Relaxed structures: LaRhPdP2

The outermost plane of La on both faces of a (100) film of LaRhPdP2 was replaced by Y, Pr or Nd. The film has 20 atoms in its cell. They relaxed, at the in-plane lattice that an earlier step gave it.

A (100) film of LaRhPdP2, about 8 Å thick (on the ordered crystal's own axes), relaxed in PBEsol (our DFT code):
20
Lattice="4.222 0 0 0 9.4991 0 0 0 19.3328" pbc="T T F"
P 2.111 4.762 6.339
P 0 1.303 6.544
Rh 0 3.674 6.553
La 0 6.989 6.606
Pd 2.111 0.095 6.799
La 2.111 2.463 8.592
P 0 4.734 8.567
Rh 2.111 5.752 8.593
Pd 0 9.47 8.648
P 2.111 8.11 8.667
Pd 2.111 0.029 10.685
P 0 1.389 10.666
Rh 0 3.747 10.74
La 0 7.036 10.741
P 2.111 4.765 10.766
Pd 0 9.404 12.534
La 2.111 2.51 12.727
Rh 2.111 5.825 12.78
P 2.111 8.196 12.789
P 0 4.737 12.994

A (100) film of LaRhPdP2, about 8 Å thick (on the ordered crystal's own axes), relaxed in vdW-DF3-opt2 (Quantum ESPRESSO):
20
Lattice="4.222 0 0 0 9.4991 0 0 0 19.3328" pbc="T T F"
P 2.111 4.78 6.262
P 0 1.29 6.452
Rh 0 3.664 6.508
La 0 7.008 6.554
Pd 2.111 0.074 6.72
La 2.111 2.451 8.579
P 0 4.716 8.55
Rh 2.111 5.745 8.568
Pd 0 9.478 8.626
P 2.111 8.109 8.65
Pd 2.111 0.021 10.707
P 0 1.39 10.682
Rh 0 3.754 10.765
P 2.111 4.783 10.783
La 0 7.049 10.754
Pd 0 9.425 12.613
La 2.111 2.491 12.779
Rh 2.111 5.835 12.825
P 2.111 8.209 12.881
P 0 4.719 13.071

A (100) film of LaRhPdP2, about 8 Å thick (on the ordered crystal's own axes), relaxed in r2SCAN (our DFT code):
20
Lattice="4.222 0 0 0 9.4991 0 0 0 19.3328" pbc="T T F"
P 2.111 4.783 6.257
P 0 1.29 6.463
Rh 0 3.673 6.518
La 0 6.997 6.531
Pd 2.111 0.086 6.741
P 0 4.72 8.546
La 2.111 2.454 8.57
Rh 2.111 5.737 8.571
P 2.111 8.109 8.637
Pd 0 9.469 8.625
Pd 2.111 0.03 10.708
P 0 1.39 10.695
Rh 0 3.762 10.762
P 2.111 4.779 10.787
La 0 7.045 10.763
Pd 0 9.413 12.592
La 2.111 2.503 12.802
Rh 2.111 5.826 12.815
P 2.111 8.209 12.87
P 0 4.716 13.076

A (100) film of LaRhPdP2, about 8 Å thick (on the ordered crystal's own axes), with Y for the outermost La, relaxed in PBEsol (our DFT code):
20
Lattice="4.222 0 0 0 9.4991 0 0 0 19.6551" pbc="T T F"
P 2.111 4.885 6.488
P 0 1.377 6.738
Rh 0 3.777 6.695
Pd 2.111 0.104 6.942
Y 0 6.951 6.994
La 2.111 2.473 8.719
P 0 4.739 8.74
Rh 2.111 5.766 8.779
P 2.111 8.128 8.805
Pd 0 9.471 8.779
Pd 2.111 0.028 10.876
P 0 1.371 10.85
Rh 0 3.733 10.876
P 2.111 4.76 10.915
La 0 7.026 10.936
Y 2.111 2.548 12.661
Pd 0 9.395 12.713
P 2.111 8.122 12.917
Rh 2.111 5.722 12.96
P 0 4.614 13.167

A (100) film of LaRhPdP2, about 8 Å thick (on the ordered crystal's own axes), with Y for the outermost La, relaxed in vdW-DF3-opt2 (Quantum ESPRESSO):
20
Lattice="4.222 0 0 0 9.4991 0 0 0 19.6551" pbc="T T F"
P 2.111 4.92 6.415
Rh 0 3.775 6.648
P 0 1.368 6.656
Pd 2.111 0.073 6.863
Y 0 6.967 6.95
La 2.111 2.456 8.704
P 0 4.723 8.719
Rh 2.111 5.76 8.759
P 2.111 8.126 8.791
Pd 0 9.478 8.757
Pd 2.111 0.021 10.898
P 0 1.373 10.864
Rh 0 3.739 10.896
P 2.111 4.776 10.936
La 0 7.043 10.951
Y 2.111 2.532 12.705
Pd 0 9.426 12.792
Rh 2.111 5.724 13.007
P 2.111 8.131 12.999
P 0 4.579 13.24

A (100) film of LaRhPdP2, about 8 Å thick (on the ordered crystal's own axes), with Y for the outermost La, relaxed in r2SCAN (our DFT code):
20
Lattice="4.222 0 0 0 9.4991 0 0 0 19.6551" pbc="T T F"
P 2.111 4.922 6.411
P 0 1.37 6.665
Rh 0 3.786 6.656
Pd 2.111 0.092 6.88
Y 0 6.952 6.938
La 2.111 2.457 8.699
P 0 4.725 8.716
Pd 0 9.464 8.741
Rh 2.111 5.75 8.761
P 2.111 8.126 8.779
Pd 2.111 0.035 10.914
P 0 1.374 10.877
Rh 0 3.749 10.894
P 2.111 4.775 10.939
La 0 7.042 10.957
Y 2.111 2.547 12.717
Pd 0 9.407 12.775
Rh 2.111 5.713 12.999
P 2.111 8.129 12.99
P 0 4.577 13.244

A (100) film of LaRhPdP2, about 8 Å thick (on the ordered crystal's own axes), with Nd for the outermost La, spin-polarized, relaxed in PBEsol (our DFT code):
20
Lattice="4.222 0 0 0 9.4991 0 0 0 19.6551" pbc="T T F"
P 2.111 4.788 6.499
P 0 1.326 6.727
Rh 0 3.7 6.711
Nd 0 6.967 6.839
Pd 2.111 0.126 6.963
P 0 4.735 8.737
La 2.111 2.473 8.752
Rh 2.111 5.758 8.757
P 2.111 8.116 8.805
Pd 0 9.475 8.801
Pd 2.111 0.024 10.854
P 0 1.383 10.85
Rh 0 3.741 10.898
P 2.111 4.764 10.919
La 0 7.026 10.903
Pd 0 9.373 12.692
Nd 2.111 2.532 12.816
Rh 2.111 5.799 12.945
P 2.111 8.173 12.928
P 0 4.711 13.156
